Relaxed structures: amorphous Sb42Ge28Se30

A learned potential made each cell by melting and quenching, and DFT then relaxed it at 0 K.

A cell of the glass, with its volume free (28 Ge, 42 Sb and 30 Se atoms), relaxed in r2SCAN+rVV10:
100
Lattice="14.259 0 0 0 14.259 0 0 0 14.259" pbc="T T T"
Sb 13.959 13.105 0.209
Ge 3.307 6.694 0.278
Sb 11.119 9.256 0.337
Sb 5.423 8.693 0.407
Se 13.269 2.125 0.521
Sb 5.358 0.618 0.592
Sb 8.584 5.653 0.595
Sb 7.803 11.625 0.617
Sb 10.523 12.679 0.554
Sb 0.74 8.116 1.539
Sb 2.811 10.795 1.523
Sb 0.642 3.964 1.729
Se 13.213 6.011 1.689
Ge 6.054 5.131 1.765
Sb 8.99 2.587 2.27
Sb 9.762 7.63 2.28
Se 12.929 9.484 2.412
Sb 7.564 9.465 2.469
Ge 1.069 12.565 2.576
Sb 6.532 13.269 2.632
Sb 2.531 0.516 3.076
Sb 6.206 2.97 3.249
Sb 5.236 7.313 3.237
Ge 10.445 13.086 3.2
Sb 3.04 5.459 3.32
Ge 8.595 0.334 3.66
Se 12.323 0.155 3.951
Sb 4.263 10.603 3.962
Ge 1.424 7.458 4.055
Se 10.415 10.879 4.205
Sb 13.654 3.587 4.29
Sb 10.316 4.392 4.459
Sb 13.894 11.279 4.505
Sb 4.371 13.41 4.845
Ge 7.648 4.561 4.929
Se 7.161 6.904 4.976
Sb 1.432 1.869 5.414
Ge 14.126 6.035 5.371
Sb 1.985 9.679 5.498
Sb 3.505 3.904 5.723
Se 7.071 11.153 5.817
Ge 12.132 7.532 5.884
Ge 8.584 0.817 6.047
Ge 12.014 14.099 6.332
Ge 9.324 11.205 6.354
Ge 10.096 2.747 6.51
Se 6.372 1.45 6.704
Se 13.769 12.647 6.946
Ge 1.782 5.589 6.951
Ge 5.529 9.518 7.04
Se 2.866 12.723 7.113
Ge 6.982 3.761 7.173
Ge 9.865 13.394 7.287
Se 12.233 2 7.374
Se 13.74 8.766 7.437
Se 11.439 6.034 7.799
Sb 3.175 7.78 7.826
Se 10.297 9.71 7.922
Se 5.307 5.201 8.131
Sb 8.951 7.512 8.147
Ge 4.599 11.503 8.383
Se 8.96 3.623 8.46
Sb 1.523 0.344 8.566
Se 3.529 1.977 8.919
Se 0.875 4.447 8.878
Sb 6.49 13.351 8.946
Se 6.745 9.067 9.22
Sb 13.366 7.077 9.347
Ge 5.329 7.099 9.786
Sb 9.83 14.189 9.901
Sb 1.74 8.903 10.118
Ge 3.303 11.099 10.43
Sb 13.652 11.66 10.645
Sb 4.728 0.536 10.68
Ge 9.763 7.374 10.71
Se 13.545 1.776 10.771
Sb 2.662 4.532 10.833
Ge 1.72 12.97 10.753
Se 10.344 5.06 11.024
Se 11.826 8.624 10.96
Se 9.398 11.881 11.083
Se 6.869 5.877 11.228
Ge 7.103 12.582 11.442
Se 6.567 2.169 11.528
Sb 12.174 13.967 11.616
Sb 3.39 7.289 11.743
Sb 5.225 10.848 12.329
Se 8.806 8.79 12.425
Se 0.69 4.83 12.542
Ge 0.293 2.489 12.806
Ge 7.278 0.356 12.981
Se 14.101 10.813 13.128
Ge 1.995 13.64 13.127
Se 2.508 1.729 13.206
Ge 7.177 7.199 13.192
Sb 12.705 7.255 13.311
Sb 11.069 4.87 13.445
Sb 9.708 1.08 13.901
Se 4.679 4.697 14.132
Ge 4.056 12.564 14.099

A cell of the glass, with its volume free (28 Ge, 42 Sb and 30 Se atoms), relaxed in r2SCAN+rVV10:
100
Lattice="14.2328 0 0 0 14.2328 0 0 0 14.2328" pbc="T T T"
Se 8.994 9.145 0.065
Se 9.22 13.261 0.134
Se 5.168 13.334 0.444
Se 1.847 2.555 0.475
Se 13.171 11.117 0.642
Sb 7.929 4.554 0.75
Ge 5.489 10.999 0.764
Ge 13.562 13.478 0.809
Ge 5.556 7.545 1.288
Sb 5.036 4.906 1.41
Ge 10.908 1.944 1.497
Sb 3.534 9.358 1.59
Sb 2.086 4.825 1.783
Sb 8.252 1.917 1.897
Sb 10.86 6.003 1.94
Sb 13.219 7.741 1.962
Ge 9.483 11.936 2.298
Se 1.301 13.274 2.303
Se 11.877 14.136 2.398
Ge 2.165 1.319 2.492
Ge 7.178 10.882 2.589
Sb 12.433 3.748 2.739
Se 4.496 1.139 2.974
Sb 7.348 8.286 3.118
Sb 11.274 9.456 3.159
Ge 5.42 4.572 4.054
Se 8.927 13.432 4.226
Se 0.902 2.122 4.287
Se 5.636 11.704 4.28
Ge 8.552 2.7 4.43
Sb 10.07 7.199 4.506
Sb 0.171 6.931 4.558
Ge 0.227 13.852 4.607
Se 7.68 4.944 4.782
Se 4.201 6.521 4.768
Sb 1.279 9.585 4.836
Sb 12.943 10.907 4.997
Sb 4.468 2.313 5.284
Sb 11.091 2.876 5.338
Ge 6.016 8.011 5.469
Se 2.378 12.973 5.516
Sb 11.181 14.068 5.531
Sb 7.016 1.195 6.023
Sb 1.859 5.031 6.196
Sb 12.237 6.881 6.422
Se 8.907 9.983 6.359
Sb 7.188 11.943 6.368
Se 4.193 9.165 6.629
Ge 2.666 0.705 6.811
Ge 8.102 7.749 7.034
Se 14.025 3.678 7.146
Sb 12.374 9.567 7.476
Se 13.46 0.072 7.583
Sb 5.685 4.834 7.629
Sb 1.069 9.495 7.728
Se 9.79 13.877 7.799
Ge 7.508 2.918 8.025
Sb 9.959 3.992 8.134
Ge 1.481 6.864 8.201
Se 4.417 13.951 8.198
Ge 0.883 1.778 8.436
Sb 5.317 10.649 8.367
Se 3.771 3.519 8.878
Se 6.978 8.694 9.107
Ge 11.677 0.172 9.193
Sb 13.404 5.869 9.275
Ge 4.719 1.481 9.747
Ge 5.785 6.612 9.657
Sb 10.008 6.462 9.762
Ge 11.331 2.499 9.929
Se 7.077 1.621 9.973
Se 1.278 13.13 10.005
Sb 3.188 6.917 10.314
Sb 13.952 11.162 10.588
Sb 13.794 3.341 10.809
Se 10.321 9.281 10.794
Se 13.907 7.718 11.149
Sb 7.469 11.941 11.129
Sb 3.366 9.724 11.188
Ge 3.315 12.792 11.343
Sb 7.644 5.976 11.459
Sb 11.798 12.919 11.476
Se 3.688 1.066 11.8
Se 9.842 2.113 11.834
Ge 2.63 4.665 11.836
Sb 5.92 10.058 12.492
Sb 13.755 0.503 12.637
Ge 6.889 3.535 12.611
Ge 9.667 11.04 12.601
Sb 10.58 5.73 12.679
Sb 11.806 8.315 12.68
Se 4.828 5.124 12.872
Sb 7.077 14.076 13.111
Ge 0.624 10.749 13.159
Ge 11.644 1.994 13.405
Sb 12.942 4.3 13.404
Ge 7.128 7.866 13.46
Ge 2.241 8.859 13.541
Se 2.197 12.5 13.542
Sb 1.219 6.322 13.65

A cell of the glass, with its volume free (28 Ge, 42 Sb and 30 Se atoms), relaxed in r2SCAN+rVV10:
100
Lattice="14.1782 0 0 0 14.1782 0 0 0 14.1782" pbc="T T T"
Ge 4.964 11.466 0.003
Sb 4.537 3.608 0.084
Sb 9.176 7.341 0.169
Sb 13.547 1.091 0.513
Se 1.029 10.209 0.678
Sb 11.697 13.039 0.818
Sb 11.858 7.211 1.123
Sb 8.69 10.014 1.109
Sb 6.017 1.419 1.305
Ge 9.38 0.253 1.362
Se 2.451 3.556 1.674
Sb 9.704 3.172 1.853
Sb 6.29 5.142 1.888
Se 4 0.246 2.398
Se 5.162 11.357 2.428
Sb 6.368 9.031 2.469
Se 13.566 4.292 2.552
Sb 3.035 8.441 2.699
Ge 13.311 1.955 3.033
Sb 7.587 13.218 3.015
Sb 0.985 12.729 3.135
Se 0.635 7.388 3.166
Sb 11.254 5.328 3.265
Se 11.998 9.904 3.262
Ge 2.974 2.081 3.523
Se 6.725 2.96 3.453
Sb 12.258 12.507 3.633
Sb 4.123 5.873 3.662
Sb 10.883 1.487 3.947
Se 8.58 6.895 3.934
Se 9.066 11.399 4.04
Ge 0.953 0.926 4.393
Ge 13.899 9.181 4.468
Se 3.357 9.61 5.035
Ge 1.362 10.925 5.063
Sb 1.182 4.826 5.207
Sb 7.198 8.935 5.347
Sb 4.501 3.076 5.513
Sb 7.929 0.53 5.667
Sb 7.831 5.072 5.676
Ge 5.638 6.737 5.712
Sb 5.1 0.314 6.325
Ge 11.464 2.782 6.277
Sb 12.636 5.237 6.283
Se 6.06 11.347 6.384
Ge 8.516 12.123 6.546
Se 13.055 8.426 6.589
Sb 1.798 7.153 6.847
Sb 10.731 10.075 6.776
Ge 1.018 1.127 6.875
Se 11.954 13.274 7.132
Ge 2.34 3.18 7.203
Sb 9.094 2.533 7.507
Sb 9.858 6.132 7.521
Ge 12.883 1.276 7.641
Se 4.239 6.423 7.622
Ge 8.749 8.517 7.729
Sb 0.697 11.329 7.662
Se 2.129 13.497 7.949
Sb 0.558 5.038 8.439
Ge 5.237 10.107 8.479
Se 2.663 9.935 8.692
Se 6.104 3.633 8.856
Sb 5.782 0.558 9.213
Se 8.662 13.132 9.16
Se 11.345 10.322 9.314
Ge 11.006 12.668 9.284
Ge 3.695 3.372 9.359
Ge 10.155 2.419 9.948
Ge 9.759 4.912 9.907
Se 13.192 7.159 10.033
Ge 12.475 1.526 10.089
Ge 8.13 8.935 10.129
Se 5.347 11.994 10.095
Sb 5.997 7.247 10.493
Se 3.703 1.323 10.596
Ge 7.357 4.934 10.627
Se 2.834 5.125 10.74
Ge 7.658 11.411 10.853
Se 13.474 3.488 10.953
Sb 14.127 11.655 11.091
Sb 8.031 1.562 11.373
Ge 11.308 6.298 11.352
Sb 2.863 8.709 11.524
Sb 11.943 13.51 11.616
Ge 0.309 7.823 11.969
Sb 10.172 8.64 11.968
Ge 1.51 3.599 12.246
Se 1.771 12.937 12.393
Se 7.637 3.785 12.792
Sb 6.774 9.856 13.135
Sb 8.483 13.482 13.147
Ge 2.669 10.89 13.205
Sb 13.167 9.82 13.315
Se 5.745 13.6 13.259
Se 0.449 5.752 13.378
Sb 5.915 7.118 13.433
Ge 12.224 5.269 13.49
Sb 11.379 2.706 13.712
Se 3.37 7.305 13.746

A cell of the glass, with its volume free (28 Ge, 42 Sb and 30 Se atoms), relaxed in r2SCAN+rVV10:
100
Lattice="14.1937 0 0 0 14.1937 0 0 0 14.1937" pbc="T T T"
Sb 5.655 1.427 0.187
Ge 12.475 1.819 0.182
Sb 3.179 6.646 0.21
Sb 10.481 8.112 0.246
Sb 9.139 10.704 0.232
Se 7.077 13.405 0.249
Se 7.216 5.918 0.387
Sb 13.288 5.389 0.888
Sb 0.809 1.598 1.104
Se 2.953 9.904 1.114
Sb 12.77 9.795 1.151
Sb 5.599 7.747 1.427
Sb 11.173 3.558 1.715
Sb 1.378 11.824 1.897
Se 7.227 2.59 2.012
Ge 12.169 12.58 2.035
Sb 6.097 11.93 2.207
Sb 1.216 4.218 2.397
Ge 13.353 7.527 2.609
Sb 8.993 0.433 2.696
Se 3.774 1.321 2.719
Ge 9.765 7.299 2.78
Ge 3.672 13.1 2.841
Sb 13.902 0.194 3.383
Sb 8.429 5.101 3.622
Ge 5.991 6.252 3.64
Se 10.363 12.19 3.587
Ge 12.188 2.265 3.842
Se 4.347 4.567 3.841
Se 1.144 7.584 3.905
Se 8.588 9.038 3.936
Ge 5.644 2.36 4.028
Se 7.078 13.515 4.079
Se 11.675 6.834 4.179
Se 4.719 9.872 4.342
Ge 0.873 9.926 4.731
Sb 14.13 3.872 4.955
Sb 10.023 1.574 5.239
Se 3.222 12.834 5.232
Sb 1.591 1.556 5.505
Ge 5.493 7.904 5.476
Se 12.679 9.926 5.602
Ge 10.858 13.217 5.835
Se 8.936 5.745 6.11
Ge 9.117 8.149 6.092
Ge 4.956 11.421 6.158
Ge 13.229 12.172 6.505
Se 3.598 7.229 6.726
Sb 5.38 0.72 6.804
Ge 2.237 9.295 6.906
Sb 6.011 4.753 6.977
Se 7.035 8.977 7.084
Ge 6.844 12.756 7.249
Sb 3.423 3.224 7.285
Se 9.197 12.22 7.344
Sb 1.263 5.189 7.492
Sb 14.092 0.873 7.738
Sb 7.547 2.388 7.733
Sb 11.433 4.073 7.714
Sb 10.961 9.041 7.881
Sb 12.653 6.658 7.973
Se 3.835 10.657 8.1
Ge 13.869 3.353 8.654
Se 0.991 8.553 8.892
Se 12.624 11.767 8.965
Se 6.412 5.612 9.333
Sb 5.264 13.364 9.42
Se 1.663 14.043 9.373
Ge 6.84 8.14 9.521
Se 9.309 7.715 9.673
Sb 9.596 3.744 9.915
Ge 3.68 3.155 9.955
Sb 2.988 5.792 9.955
Ge 14.101 10.315 10.105
Sb 6.114 1.898 10.158
Sb 10.952 1.166 10.284
Ge 12.858 6.439 10.676
Se 7.228 10.949 10.88
Ge 0.166 3.207 11.041
Sb 2.136 1.48 11.344
Se 12.579 8.77 11.515
Se 3.406 10.066 11.555
Sb 9.869 11.399 11.64
Sb 0.912 5.594 11.938
Sb 4.683 7.324 11.902
Ge 12.256 2.66 12.087
Sb 11.021 5.048 12.094
Ge 1.185 10.65 12.246
Sb 8.47 7.065 12.281
Sb 9.272 14.177 12.333
Sb 7.552 2.787 12.496
Se 12.523 12.607 12.496
Ge 5.788 4.894 12.735
Sb 6.912 9.478 12.981
Ge 0.181 8.639 13.379
Sb 1.087 13.063 13.411
Se 3.752 13.289 13.402
Ge 4.451 10.979 13.622
Se 3.871 4.128 14.037
Ge 11.281 13.813 14.152

A cell of the glass, with its volume free (28 Ge, 42 Sb and 30 Se atoms), relaxed in r2SCAN+rVV10:
100
Lattice="14.3165 0 0 0 14.3165 0 0 0 14.3165" pbc="T T T"
Se 7.882 5.413 0.019
Se 4.265 6.951 0.362
Sb 13.119 9.73 0.36
Ge 9.033 7.408 0.592
Ge 10.264 0.69 0.69
Sb 2.761 11.363 0.658
Ge 4.637 4.549 0.807
Se 7.171 12.587 1.049
Sb 3.463 14.144 1.104
Se 7.395 9.001 1.224
Sb 12.371 13.307 1.166
Sb 1.252 8.499 1.337
Se 11.01 2.745 1.608
Sb 6.387 2.111 1.823
Ge 8.258 0.146 2.112
Ge 5.799 7.484 2.091
Sb 13.746 1.345 2.306
Sb 8.372 4.133 2.301
Se 10.65 6.823 2.271
Ge 11.764 8.97 2.537
Se 0.51 11.806 2.715
Sb 4.44 11.282 3.006
Ge 1.521 14.008 2.983
Sb 13.592 5.133 3.115
Se 9.789 10.209 3.234
Ge 3.933 4.808 3.257
Ge 6.336 5.534 3.455
Ge 0.577 7.411 3.717
Ge 4.526 8.719 3.743
Sb 11.19 12.454 4.051
Se 0.997 3.602 4.296
Ge 2.919 6.853 4.375
Sb 3.809 2.461 4.616
Ge 13.106 8.853 4.634
Sb 8.678 13.805 4.728
Sb 12.423 0.813 4.833
Sb 2.257 10.985 4.89
Sb 9.816 2.176 5.004
Ge 9.081 8.588 5.094
Sb 11.593 5.052 5.265
Se 6.153 1.615 5.513
Sb 7.72 6.218 5.577
Sb 2.371 13.85 5.578
Sb 13.317 11.319 5.685
Ge 5.649 9.178 5.918
Sb 5.288 13.371 5.896
Se 7.774 10.302 6.194
Sb 11.412 7.76 6.314
Sb 0.054 2.037 6.563
Ge 3.374 6.202 6.717
Se 4.147 10.776 6.912
Sb 3.004 3.535 7.186
Sb 13.302 4.563 7.492
Sb 5.772 7.075 7.521
Sb 11.409 10.65 7.748
Sb 9.427 1.919 7.94
Se 10.969 13.297 8.139
Se 1.666 7.111 8.171
Se 7.78 4.106 8.309
Sb 13.537 13.93 8.311
Ge 5.449 3.016 8.576
Ge 4.903 13.742 8.568
Se 1.145 10.917 8.744
Ge 11.576 3.206 8.986
Ge 8.707 7.739 8.971
Se 2.681 14.283 9.348
Sb 2.855 9.051 9.472
Sb 8.341 12.371 9.456
Se 6.372 0.995 9.619
Se 10.931 6.937 9.818
Ge 13.19 1.588 9.961
Se 5.643 11.805 9.96
Se 9.296 9.97 10.12
Sb 13.244 10.673 10.05
Sb 1.225 2.82 10.263
Se 4.635 4.147 10.582
Ge 10.532 4.739 10.641
Sb 13.88 7.857 10.718
Se 7.194 7.089 10.939
Sb 7.895 4.534 10.995
Se 14.125 4.644 11.383
Ge 3.301 0.224 11.681
Se 1.813 8.572 11.776
Ge 12.535 0.968 12.187
Ge 4.458 2.386 12.248
Ge 7.907 9.317 12.206
Ge 4.977 12.703 12.16
Sb 9.204 12.701 12.17
Sb 9.912 1.172 12.297
Sb 13.823 13.07 12.92
Se 10.82 4.258 12.984
Se 10.052 8.62 13.172
Se 4.594 10.614 13.154
Ge 6.972 13.657 13.23
Sb 6.904 2.038 13.345
Sb 12.821 7.176 13.386
Sb 1.428 0.773 13.507
Sb 13.194 3.268 13.486
Se 2.927 3.55 13.708
Se 0.837 6.345 14.282

A cell of the glass, with its volume free (28 Ge, 42 Sb and 30 Se atoms), relaxed in r2SCAN+rVV10:
100
Lattice="14.2203 0 0 0 14.2203 0 0 0 14.2203" pbc="T T T"
Ge 9.269 12.07 0.116
Ge 11.415 1.154 0.241
Se 10.588 8.548 0.375
Sb 4.132 0.84 0.526
Ge 7.371 5.027 0.545
Ge 9.076 0.308 0.747
Ge 1.068 7.329 0.719
Se 11.622 11.861 0.682
Sb 0.464 10.885 0.883
Se 10.871 4.784 1.158
Se 3.042 11.016 1.179
Sb 3.349 4.917 1.655
Se 7.726 7.084 1.901
Sb 3.502 7.804 1.861
Sb 13.507 1.357 1.972
Ge 10.335 6.97 2.336
Se 8.693 11.217 2.362
Sb 6.241 11.97 2.368
Se 13.474 7.177 2.494
Sb 7.306 0.789 2.736
Sb 8.131 3.635 2.763
Sb 13.452 4.294 2.785
Se 13.474 13.228 3.24
Sb 2.874 2.379 3.426
Se 10.834 1.913 3.746
Sb 5.761 5.032 3.747
Se 6.068 10.126 4.329
Se 2.993 14.12 4.464
Se 2.285 6.658 4.681
Ge 0.077 7.717 4.694
Se 14.199 10.063 4.701
Sb 9.175 0.136 4.876
Sb 3.524 10.281 4.888
Se 9.56 5.547 5.01
Ge 0.692 13.855 5.046
Sb 1.051 3.907 5.123
Se 10.002 9.217 5.059
Sb 11.61 3.887 5.201
Ge 4.622 3.25 5.288
Se 13.851 1.648 5.839
Sb 6.441 7.058 5.755
Sb 5.664 0.881 5.906
Ge 3.915 7.914 6.144
Se 8.029 2.149 6.161
Ge 10.643 7.314 6.301
Se 13.042 6.652 6.408
Sb 7.295 12.1 6.601
Se 11.61 12.212 6.846
Ge 9.681 10.796 6.859
Ge 13.484 10.723 6.961
Ge 0.932 12.492 7.1
Sb 3.45 11.69 7.451
Ge 4.176 3.982 7.678
Sb 6.51 5.29 8.027
Sb 9.516 3.421 8.223
Sb 4.053 1.313 8.299
Sb 1.034 1.989 8.251
Sb 6.595 9.507 8.321
Se 10.974 1.281 8.501
Sb 1.923 5.339 8.55
Ge 3.406 7.569 8.549
Se 10.156 7.434 8.646
Sb 13.909 8.926 8.862
Ge 9.218 9.606 8.999
Ge 2.335 9.733 8.977
Se 7.648 13.297 8.985
Se 0.288 13.775 9.002
Ge 12.818 2.591 9.329
Se 11.927 4.841 9.376
Sb 5.616 7.193 9.985
Se 7.971 2.905 10.19
Ge 5.127 13.965 10.264
Sb 6.622 11.412 10.6
Sb 13.496 11.045 10.739
Sb 11.069 12.674 10.75
Sb 2.37 2.077 11.098
Se 3.142 10.326 11.173
Ge 9.226 1.11 11.358
Sb 2.465 4.917 11.434
Ge 2.894 12.738 11.443
Ge 5.257 4.626 11.49
Se 13.207 2.044 11.615
Sb 13.046 5.888 11.651
Sb 9.251 10.637 11.746
Sb 5.086 1.783 12.116
Sb 12.043 8.643 12.209
Sb 8.369 5.734 12.315
Ge 11.006 2.557 12.483
Sb 0.575 8.99 12.913
Ge 10.859 4.973 12.973
Sb 0.576 12.979 13.11
Ge 12.141 13.404 13.147
Se 7.871 1.718 13.447
Se 4.639 7.764 13.676
Sb 8.138 8.356 13.709
Ge 3.983 12.555 13.741
Ge 5.064 5.387 13.869
Se 6.135 11.522 13.926
Sb 1.353 1.393 14.038
Sb 0.892 4.734 14.099
